Relaxed surfaces of Co3Ni2Ga4Ge2 (Immm)

Miller indices refer to the conventional cell with roughly a = 4.0 Å, b = 4.0 Å, c = 16.8 Å. A slab's termination, or an adsorbate's site, needn't be the most stable one. Unless it was free, the lattice is the bulk crystal's, which may come from another functional.

A (011) slab (12 Co, 16 Ga, 8 Ge and 8 Ni atoms), relaxed in RPBE:
44
Lattice="4.1743 0 0 0 17.8766 0 0 0 21.3249" pbc="T T F"
Ge 0 1.993 7.021
Ge 2.087 10.931 7.021
Ni 2.087 3.435 7.491
Ga 0 4.852 7.54
Ni 0 12.373 7.491
Ga 2.087 13.79 7.54
Ga 0 7.603 8.041
Ga 2.087 16.541 8.041
Co 2.087 6.181 8.238
Co 0 15.119 8.238
Co 2.087 8.922 8.648
Co 0 17.86 8.648
Ga 2.087 1.311 8.825
Ga 0 10.249 8.825
Co 0 2.636 9.424
Co 2.087 11.574 9.424
Ga 2.087 4.215 9.699
Ga 0 13.153 9.699
Ni 0 5.689 10.062
Ni 2.087 14.627 10.062
Ge 2.087 7.166 10.367
Ge 0 16.104 10.367
Ge 0 0.841 10.957
Ge 2.087 9.78 10.957
Ni 2.087 2.319 11.263
Ni 0 11.257 11.263
Ga 0 3.792 11.626
Ga 2.087 12.731 11.626
Co 2.087 5.371 11.901
Co 0 14.309 11.901
Ga 0 6.696 12.5
Ga 2.087 15.634 12.5
Co 2.087 8.023 12.677
Co 0 16.962 12.677
Co 0 1.826 13.087
Co 2.087 10.764 13.087
Ga 2.087 0.404 13.284
Ga 0 9.342 13.284
Ga 2.087 3.155 13.785
Ni 0 4.572 13.834
Ga 0 12.094 13.785
Ni 2.087 13.511 13.834
Ge 2.087 6.014 14.304
Ge 0 14.952 14.304

A (011) slab with CO2H added as an adsorbate (1 C, 24 Co, 32 Ga, 16 Ge, 1 H, 16 Ni and 2 O atoms), relaxed in RPBE with the first 44 atoms held:
92
Lattice="8.3487 0 0 0 17.8766 0 0 0 21.3249" pbc="T T F"
Ge 0 1.992 5.77
Ge 4.174 1.992 5.77
Ge 2.087 10.931 5.77
Ge 6.261 10.931 5.77
Ni 2.087 3.434 6.244
Ni 6.261 3.434 6.244
Ni 0 12.372 6.244
Ni 4.174 12.372 6.244
Ga 0 4.851 6.292
Ga 4.174 4.851 6.292
Ga 2.087 13.789 6.292
Ga 6.261 13.789 6.292
Ga 0 7.604 6.786
Ga 4.174 7.604 6.786
Ga 2.087 16.543 6.786
Ga 6.261 16.543 6.786
Co 2.087 6.18 6.985
Co 6.261 6.18 6.985
Co 0 15.118 6.985
Co 4.174 15.118 6.985
Co 2.087 8.921 7.394
Co 6.261 8.921 7.394
Co 0 17.859 7.394
Co 4.174 17.859 7.394
Ga 2.087 1.31 7.577
Ga 6.261 1.31 7.577
Ga 0 10.248 7.577
Ga 4.174 10.248 7.577
Co 0 2.634 8.173
Co 4.174 2.634 8.173
Co 2.087 11.573 8.173
Co 6.261 11.573 8.173
Ga 2.087 4.216 8.45
Ga 6.261 4.216 8.45
Ga 0 13.154 8.45
Ga 4.174 13.154 8.45
Ni 0 5.688 8.811
Ni 4.174 5.688 8.811
Ni 2.087 14.627 8.811
Ni 6.261 14.627 8.811
Ge 2.087 7.167 9.117
Ge 6.261 7.167 9.117
Ge 0 16.105 9.117
Ge 4.174 16.105 9.117
Ge 0.001 0.847 9.707
Ge 4.177 0.846 9.707
Ge 2.073 9.793 9.745
Ge 6.257 9.77 9.69
Ni 2.089 2.327 10.02
Ni 6.264 2.33 10.021
Ni 0.033 11.246 10.044
Ni 4.135 11.263 10.036
Ga 0.004 3.793 10.375
Ga 4.176 3.794 10.375
Ga 2.091 12.735 10.39
Ga 6.254 12.751 10.363
Co 2.09 5.362 10.649
Co 6.271 5.363 10.65
Co 0.013 14.322 10.65
Co 4.161 14.32 10.649
Ga 2.088 15.668 11.239
Ga 6.265 15.66 11.231
Ga 0.014 6.697 11.259
Ga 4.171 6.684 11.256
Co 2.096 8.031 11.372
Co 6.253 7.99 11.42
Co 0.002 16.983 11.423
Co 4.178 16.98 11.425
Co 0.003 1.834 11.841
Co 4.177 1.835 11.84
Co 6.274 10.785 11.788
Ga 2.091 0.414 12.034
Ga 6.264 0.411 12.035
Ga 4.226 9.335 11.981
Co 2.147 10.724 12.049
Ga 8.256 9.288 12.162
Ga 8.326 12.187 12.425
Ga 2.091 3.162 12.542
Ga 6.266 3.155 12.544
Ga 4.215 12.145 12.504
Ni 4.185 4.562 12.586
Ni 8.347 4.564 12.584
Ni 2.102 13.573 12.573
Ni 6.258 13.575 12.572
Ge 2.092 5.995 13.054
Ge 6.267 6.009 13.055
Ge 0.001 14.993 13.06
Ge 4.182 14.993 13.051
C 1.741 10.182 13.83
O 0.699 9.515 14.136
O 2.575 10.478 14.862
H 2.179 10.082 15.671

A (011) slab with CO2H added as an adsorbate (1 C, 24 Co, 32 Ga, 16 Ge, 1 H, 16 Ni and 2 O atoms), relaxed in RPBE with the first 44 atoms held:
92
Lattice="8.3487 0 0 0 17.8766 0 0 0 21.3249" pbc="T T F"
Ge 0 1.992 5.77
Ge 4.174 1.992 5.77
Ge 2.087 10.931 5.77
Ge 6.261 10.931 5.77
Ni 2.087 3.434 6.244
Ni 6.261 3.434 6.244
Ni 0 12.372 6.244
Ni 4.174 12.372 6.244
Ga 0 4.851 6.292
Ga 4.174 4.851 6.292
Ga 2.087 13.789 6.292
Ga 6.261 13.789 6.292
Ga 0 7.604 6.786
Ga 4.174 7.604 6.786
Ga 2.087 16.543 6.786
Ga 6.261 16.543 6.786
Co 2.087 6.18 6.985
Co 6.261 6.18 6.985
Co 0 15.118 6.985
Co 4.174 15.118 6.985
Co 2.087 8.921 7.394
Co 6.261 8.921 7.394
Co 0 17.859 7.394
Co 4.174 17.859 7.394
Ga 2.087 1.31 7.577
Ga 6.261 1.31 7.577
Ga 0 10.248 7.577
Ga 4.174 10.248 7.577
Co 0 2.634 8.173
Co 4.174 2.634 8.173
Co 2.087 11.573 8.173
Co 6.261 11.573 8.173
Ga 2.087 4.216 8.45
Ga 6.261 4.216 8.45
Ga 0 13.154 8.45
Ga 4.174 13.154 8.45
Ni 0 5.688 8.811
Ni 4.174 5.688 8.811
Ni 2.087 14.627 8.811
Ni 6.261 14.627 8.811
Ge 2.087 7.167 9.117
Ge 6.261 7.167 9.117
Ge 0 16.105 9.117
Ge 4.174 16.105 9.117
Ge 0.021 0.831 9.692
Ge 4.183 0.836 9.701
Ge 2.074 9.794 9.71
Ge 6.266 9.79 9.714
Ni 2.101 2.302 10.002
Ni 6.286 2.302 9.993
Ni 4.173 11.272 10.023
Ni 8.347 11.276 10.022
Ga 0.009 3.81 10.393
Ga 4.186 3.785 10.357
Ga 2.09 12.74 10.377
Ga 6.262 12.742 10.375
Co 2.067 5.374 10.686
Co 6.267 5.42 10.748
Co 0.008 14.309 10.652
Co 4.181 14.313 10.651
Ga 4.122 6.796 11.014
Ga 2.101 15.636 11.249
Ga 8.332 6.694 11.312
Ga 6.273 15.64 11.25
Co 2.06 8.067 11.425
Co 0.018 16.952 11.428
Co 4.193 16.963 11.428
Co 6.23 8.066 11.459
Co 0.039 1.807 11.802
Co 4.235 1.82 11.825
Co 2.082 10.791 11.846
Co 6.256 10.799 11.846
Ga 2.116 0.391 12.025
Ga 6.298 0.403 12.032
Ga 4.156 9.375 12.041
Ga 8.332 9.367 12.038
Ga 6.324 3.234 12.424
Ga 2.199 3.115 12.515
Ni 4.215 4.643 12.544
Ga 0.001 12.112 12.543
Ga 4.173 12.12 12.544
Ni 2.089 13.52 12.588
Ni 6.268 13.52 12.587
Ni 0.23 4.542 12.679
Ge 2.238 6.135 13.034
Ge 5.866 6.316 13.053
Ge 0.006 14.959 13.057
Ge 4.183 14.959 13.057
C 8.056 5.016 14.439
O 7.095 5.808 14.723
O 0.357 4.501 15.51
H 8.271 4.856 16.319

A (011) slab with CO2H added as an adsorbate (1 C, 24 Co, 32 Ga, 16 Ge, 1 H, 16 Ni and 2 O atoms), relaxed in RPBE with the first 44 atoms held:
92
Lattice="8.3487 0 0 0 17.8766 0 0 0 21.3249" pbc="T T F"
Ge 0 1.992 5.77
Ge 4.174 1.992 5.77
Ge 2.087 10.931 5.77
Ge 6.261 10.931 5.77
Ni 2.087 3.434 6.244
Ni 6.261 3.434 6.244
Ni 0 12.372 6.244
Ni 4.174 12.372 6.244
Ga 0 4.851 6.292
Ga 4.174 4.851 6.292
Ga 2.087 13.789 6.292
Ga 6.261 13.789 6.292
Ga 0 7.604 6.786
Ga 4.174 7.604 6.786
Ga 2.087 16.543 6.786
Ga 6.261 16.543 6.786
Co 2.087 6.18 6.985
Co 6.261 6.18 6.985
Co 0 15.118 6.985
Co 4.174 15.118 6.985
Co 2.087 8.921 7.394
Co 6.261 8.921 7.394
Co 0 17.859 7.394
Co 4.174 17.859 7.394
Ga 2.087 1.31 7.577
Ga 6.261 1.31 7.577
Ga 0 10.248 7.577
Ga 4.174 10.248 7.577
Co 0 2.634 8.173
Co 4.174 2.634 8.173
Co 2.087 11.573 8.173
Co 6.261 11.573 8.173
Ga 2.087 4.216 8.45
Ga 6.261 4.216 8.45
Ga 0 13.154 8.45
Ga 4.174 13.154 8.45
Ni 0 5.688 8.811
Ni 4.174 5.688 8.811
Ni 2.087 14.627 8.811
Ni 6.261 14.627 8.811
Ge 2.087 7.167 9.117
Ge 6.261 7.167 9.117
Ge 0 16.105 9.117
Ge 4.174 16.105 9.117
Ge 0 0.821 9.676
Ge 4.145 0.834 9.695
Ge 2.081 9.795 9.7
Ge 6.263 9.79 9.706
Ni 6.257 2.292 9.989
Ni 2.064 2.35 10.047
Ni 4.171 11.272 10.021
Ni 8.343 11.278 10.023
Ga 4.189 3.785 10.35
Ga 8.334 3.811 10.428
Ga 2.084 12.738 10.376
Ga 6.255 12.738 10.376
Co 2.059 5.372 10.717
Co 6.297 5.389 10.681
Co 4.166 14.309 10.651
Co 8.34 14.303 10.651
Ga 4.177 6.753 11.13
Ga 2.078 15.631 11.249
Ga 8.347 6.715 11.281
Ga 6.246 15.631 11.251
Co 2.082 8.068 11.408
Co 6.258 8.066 11.433
Co 8.334 16.936 11.428
Co 4.156 16.96 11.426
Co 4.148 1.806 11.817
Co 8.312 1.773 11.765
Co 2.079 10.78 11.838
Co 6.251 10.785 11.842
Ga 2.06 0.385 12.028
Ga 6.241 0.384 12.024
Ga 4.168 9.359 12.031
Ga 8.341 9.365 12.029
Ga 6.154 3.141 12.471
Ni 4.137 4.65 12.52
Ga 4.163 12.105 12.544
Ga 8.339 12.104 12.542
Ga 2.134 3.149 12.562
Ni 2.075 13.513 12.588
Ni 6.249 13.512 12.589
Ni 8.118 4.585 12.716
Ge 6.122 6.132 13.03
Ge 2.214 6.202 13.044
Ge 8.336 14.949 13.056
Ge 4.162 14.953 13.057
C 0.39 4.007 14.43
O 1.415 3.271 14.547
H 7.359 4.855 15.4
O 8.123 4.282 15.602

A (011) slab with CO2H added as an adsorbate (1 C, 24 Co, 32 Ga, 16 Ge, 1 H, 16 Ni and 2 O atoms), relaxed in RPBE with the first 44 atoms held:
92
Lattice="8.3487 0 0 0 17.8766 0 0 0 21.3249" pbc="T T F"
Ge 0 1.992 5.77
Ge 4.174 1.992 5.77
Ge 2.087 10.931 5.77
Ge 6.261 10.931 5.77
Ni 2.087 3.434 6.244
Ni 6.261 3.434 6.244
Ni 0 12.372 6.244
Ni 4.174 12.372 6.244
Ga 0 4.851 6.292
Ga 4.174 4.851 6.292
Ga 2.087 13.789 6.292
Ga 6.261 13.789 6.292
Ga 0 7.604 6.786
Ga 4.174 7.604 6.786
Ga 2.087 16.543 6.786
Ga 6.261 16.543 6.786
Co 2.087 6.18 6.985
Co 6.261 6.18 6.985
Co 0 15.118 6.985
Co 4.174 15.118 6.985
Co 2.087 8.921 7.394
Co 6.261 8.921 7.394
Co 0 17.859 7.394
Co 4.174 17.859 7.394
Ga 2.087 1.31 7.577
Ga 6.261 1.31 7.577
Ga 0 10.248 7.577
Ga 4.174 10.248 7.577
Co 0 2.634 8.173
Co 4.174 2.634 8.173
Co 2.087 11.573 8.173
Co 6.261 11.573 8.173
Ga 2.087 4.216 8.45
Ga 6.261 4.216 8.45
Ga 0 13.154 8.45
Ga 4.174 13.154 8.45
Ni 0 5.688 8.811
Ni 4.174 5.688 8.811
Ni 2.087 14.627 8.811
Ni 6.261 14.627 8.811
Ge 2.087 7.167 9.117
Ge 6.261 7.167 9.117
Ge 0 16.105 9.117
Ge 4.174 16.105 9.117
Ge 0.007 0.858 9.7
Ge 4.17 0.853 9.705
Ge 2.084 9.759 9.674
Ge 6.296 9.771 9.693
Ni 2.093 2.34 10.022
Ni 6.265 2.334 10.021
Ni 4.182 11.225 9.975
Ni 0.029 11.288 10.054
Ga 6.256 12.723 10.347
Ga 0.004 3.8 10.376
Ga 4.182 3.8 10.376
Ga 2.101 12.747 10.432
Co 2.096 5.365 10.651
Co 6.272 5.371 10.651
Co 0.024 14.323 10.734
Co 4.127 14.326 10.684
Ga 6.252 15.694 11.103
Ga 0.012 6.694 11.251
Ga 4.191 6.692 11.252
Ga 2.081 15.645 11.319
Co 2.105 7.998 11.428
Co 6.282 8.023 11.426
Co 4.173 17.007 11.427
Co 8.344 17.012 11.412
Co 0.007 1.842 11.838
Co 4.185 1.847 11.842
Co 2.14 10.701 11.768
Co 6.311 10.753 11.807
Ga 2.091 0.43 12.028
Ga 6.264 0.422 12.029
Ga 0.033 9.329 12.022
Ga 4.206 9.322 12.02
Ga 2.097 3.167 12.539
Ga 6.273 3.167 12.545
Ga 4.285 12.062 12.452
Ni 6.303 13.573 12.517
Ni 0.013 4.575 12.588
Ni 4.188 4.574 12.589
Ga 0.03 12.091 12.608
Ni 2.313 13.513 12.689
Ge 4.359 15.085 13.017
Ge 2.101 6.012 13.058
Ge 6.274 6.017 13.057
Ge 8.139 15.178 13.052
O 0.281 11.943 14.662
O 2.107 13.317 14.664
C 1.233 12.585 15.216
H 1.3 12.493 16.318

A (011) slab with CO2H added as an adsorbate (1 C, 24 Co, 32 Ga, 16 Ge, 1 H, 16 Ni and 2 O atoms), relaxed in RPBE with the first 44 atoms held:
92
Lattice="8.3487 0 0 0 17.8766 0 0 0 21.3249" pbc="T T F"
Ge 0 1.992 5.77
Ge 4.174 1.992 5.77
Ge 2.087 10.931 5.77
Ge 6.261 10.931 5.77
Ni 2.087 3.434 6.244
Ni 6.261 3.434 6.244
Ni 0 12.372 6.244
Ni 4.174 12.372 6.244
Ga 0 4.851 6.292
Ga 4.174 4.851 6.292
Ga 2.087 13.789 6.292
Ga 6.261 13.789 6.292
Ga 0 7.604 6.786
Ga 4.174 7.604 6.786
Ga 2.087 16.543 6.786
Ga 6.261 16.543 6.786
Co 2.087 6.18 6.985
Co 6.261 6.18 6.985
Co 0 15.118 6.985
Co 4.174 15.118 6.985
Co 2.087 8.921 7.394
Co 6.261 8.921 7.394
Co 0 17.859 7.394
Co 4.174 17.859 7.394
Ga 2.087 1.31 7.577
Ga 6.261 1.31 7.577
Ga 0 10.248 7.577
Ga 4.174 10.248 7.577
Co 0 2.634 8.173
Co 4.174 2.634 8.173
Co 2.087 11.573 8.173
Co 6.261 11.573 8.173
Ga 2.087 4.216 8.45
Ga 6.261 4.216 8.45
Ga 0 13.154 8.45
Ga 4.174 13.154 8.45
Ni 0 5.688 8.811
Ni 4.174 5.688 8.811
Ni 2.087 14.627 8.811
Ni 6.261 14.627 8.811
Ge 2.087 7.167 9.117
Ge 6.261 7.167 9.117
Ge 0 16.105 9.117
Ge 4.174 16.105 9.117
Ge 4.161 0.834 9.693
Ge 2.087 9.785 9.706
Ge 6.26 9.785 9.707
Ge 0.028 0.869 9.765
Ni 2.069 2.319 10.043
Ni 6.303 2.323 10.042
Ni -0.001 11.268 10.021
Ni 4.173 11.267 10.021
Ga 0.005 3.775 10.406
Ga 4.183 3.814 10.367
Ga 2.086 12.732 10.376
Ga 6.26 12.731 10.374
Co 2.075 5.387 10.649
Co 6.274 5.387 10.646
Co 0 14.294 10.648
Co 4.17 14.298 10.648
Ga 0.001 6.738 11.222
Ga 4.174 6.727 11.227
Ga 2.077 15.637 11.255
Ga 6.261 15.616 11.251
Co 2.087 8.045 11.424
Co 6.261 8.046 11.425
Co 4.17 16.933 11.408
Co 8.335 16.951 11.368
Co 4.184 1.844 11.797
Co 2.085 10.773 11.841
Co 6.26 10.775 11.841
Ga 6.214 0.387 11.924
Co 0.021 1.771 12.043
Ga 4.173 9.352 12.037
Ga 8.347 9.355 12.036
Ga 2.171 0.341 12.257
Ga 2.128 3.252 12.438
Ga 6.229 3.244 12.476
Ga 4.169 12.095 12.546
Ga 8.347 12.102 12.545
Ni 4.178 4.653 12.57
Ni 8.346 4.661 12.567
Ni 2.089 13.505 12.585
Ni 6.251 13.5 12.586
Ge 8.341 14.939 13.047
Ge 2.087 6.053 13.059
Ge 6.264 6.06 13.053
Ge 4.165 14.955 13.052
O 8.261 1.402 14.041
O 1.85 0.226 14.307
C 0.774 0.762 14.721
H 0.56 0.669 15.804

A (011) slab with CO2H added as an adsorbate (1 C, 24 Co, 32 Ga, 16 Ge, 1 H, 16 Ni and 2 O atoms), relaxed in RPBE with the first 44 atoms held:
92
Lattice="8.3487 0 0 0 17.8766 0 0 0 21.3249" pbc="T T F"
Ge 0 1.992 5.77
Ge 4.174 1.992 5.77
Ge 2.087 10.931 5.77
Ge 6.261 10.931 5.77
Ni 2.087 3.434 6.244
Ni 6.261 3.434 6.244
Ni 0 12.372 6.244
Ni 4.174 12.372 6.244
Ga 0 4.851 6.292
Ga 4.174 4.851 6.292
Ga 2.087 13.789 6.292
Ga 6.261 13.789 6.292
Ga 0 7.604 6.786
Ga 4.174 7.604 6.786
Ga 2.087 16.543 6.786
Ga 6.261 16.543 6.786
Co 2.087 6.18 6.985
Co 6.261 6.18 6.985
Co 0 15.118 6.985
Co 4.174 15.118 6.985
Co 2.087 8.921 7.394
Co 6.261 8.921 7.394
Co 0 17.859 7.394
Co 4.174 17.859 7.394
Ga 2.087 1.31 7.577
Ga 6.261 1.31 7.577
Ga 0 10.248 7.577
Ga 4.174 10.248 7.577
Co 0 2.634 8.173
Co 4.174 2.634 8.173
Co 2.087 11.573 8.173
Co 6.261 11.573 8.173
Ga 2.087 4.216 8.45
Ga 6.261 4.216 8.45
Ga 0 13.154 8.45
Ga 4.174 13.154 8.45
Ni 0 5.688 8.811
Ni 4.174 5.688 8.811
Ni 2.087 14.627 8.811
Ni 6.261 14.627 8.811
Ge 2.087 7.167 9.117
Ge 6.261 7.167 9.117
Ge 0 16.105 9.117
Ge 4.174 16.105 9.117
Ge 4.173 0.819 9.676
Ge 8.342 0.848 9.748
Ge 2.081 9.796 9.701
Ge 6.265 9.795 9.702
Ni 2.043 2.285 10.003
Ni 6.3 2.291 10.007
Ni 4.173 11.276 10.022
Ni 8.347 11.28 10.025
Ga 4.17 3.804 10.339
Ga 0 3.806 10.422
Ga 2.086 12.737 10.376
Ga 6.259 12.737 10.376
Co 2.044 5.4 10.701
Co 6.303 5.392 10.696
Co 4.172 14.301 10.651
Co 8.347 14.294 10.651
Ga 4.172 6.77 11.148
Ga 2.08 15.615 11.25
Ga 6.261 15.614 11.25
Ga 8.347 6.728 11.302
Co 2.083 8.081 11.416
Co 6.262 8.077 11.417
Co 4.17 16.928 11.415
Co 8.342 16.938 11.393
Co 4.168 1.815 11.777
Co 2.084 10.784 11.841
Co 6.258 10.785 11.841
Ga 2.111 0.376 11.968
Ga 6.231 0.378 11.963
Co 0.01 1.832 11.994
Ga 4.172 9.368 12.033
Ga 8.345 9.373 12.033
Ga 2.173 3.263 12.338
Ga 6.142 3.254 12.348
Ni 4.157 4.704 12.529
Ga 4.171 12.101 12.55
Ga 8.346 12.106 12.552
Ni 2.085 13.505 12.592
Ni 6.256 13.504 12.592
Ni 8.293 4.581 12.688
Ge 2.181 6.182 13.062
Ge 6.153 6.171 13.055
Ge 4.171 14.947 13.059
Ge 8.345 14.95 13.054
O 8.336 1.702 14.036
O 8.339 3.929 14.584
C 8.339 2.684 14.846
H 8.341 2.417 15.92
